Relaxed surfaces of ZnTiN2 (Pmc21)

Miller indices refer to the conventional cell with roughly a = 3.3 Å, b = 5.7 Å, c = 5.2 Å. A slab's termination, or an adsorbate's site, needn't be the most stable one. Unless it was free, the lattice is the bulk crystal's, which may come from another functional.

A (010) slab (12 N, 6 Ti and 6 Zn atoms), relaxed in r2SCAN+rVV10:
24
Lattice="3.2651 0 0 0 5.1651 0 0 0 29.6283" pbc="T T F"
N 0 3.145 7.374
Zn 0 5.035 7.645
Ti 1.633 2.607 8.172
N 1.633 0.674 8.353
N 1.633 3.275 10.02
Ti 1.633 0.007 10.182
N 0 0.56 11.04
Zn 0 2.607 11.019
Zn 0 0.014 12.982
N 0 3.141 12.972
Ti 1.633 2.61 13.85
N 1.633 0.689 13.983
N 1.633 3.271 15.646
Ti 1.633 0.027 15.778
Zn 0 2.597 16.647
N 0 0.559 16.656
Zn 0 0.025 18.609
N 0 3.143 18.589
Ti 1.633 2.589 19.446
N 1.633 0.692 19.609
N 1.633 3.256 21.275
Ti 1.633 0.025 21.457
Zn 0 2.453 21.983
N 0 0.562 22.254

A (010) slab (16 N, 8 Ti and 8 Zn atoms), relaxed in r2SCAN+rVV10 with the first 12 atoms held:
32
Lattice="3.2651 0 0 0 5.1651 0 0 0 35.2488" pbc="T T F"
Ti 1.633 2.596 13.855
N 1.633 0.674 13.98
N 1.633 3.257 15.649
Ti 1.633 0.013 15.773
N 0 0.545 16.653
Zn 0 2.584 16.658
Zn 0 0.002 18.591
N 0 3.128 18.595
Ti 1.633 2.596 19.476
N 1.633 0.674 19.6
N 1.633 3.257 21.269
Ti 1.633 0.013 21.394
N 0 3.133 7.376
Zn 0 5.023 7.646
Ti 1.633 2.595 8.174
N 1.633 0.662 8.354
N 1.633 3.262 10.022
Ti 1.633 5.159 10.183
N 0 0.547 11.04
Zn 0 2.595 11.022
Zn 0 0 12.981
N 0 3.126 12.975
N 0 0.544 22.273
Zn 0 2.582 22.268
Zn 0 0.013 24.227
N 0 3.13 24.209
Ti 1.633 2.577 25.066
N 1.633 0.68 25.227
N 1.633 3.244 26.895
Ti 1.633 0.013 27.075
Zn 0 2.44 27.603
N 0 0.55 27.873
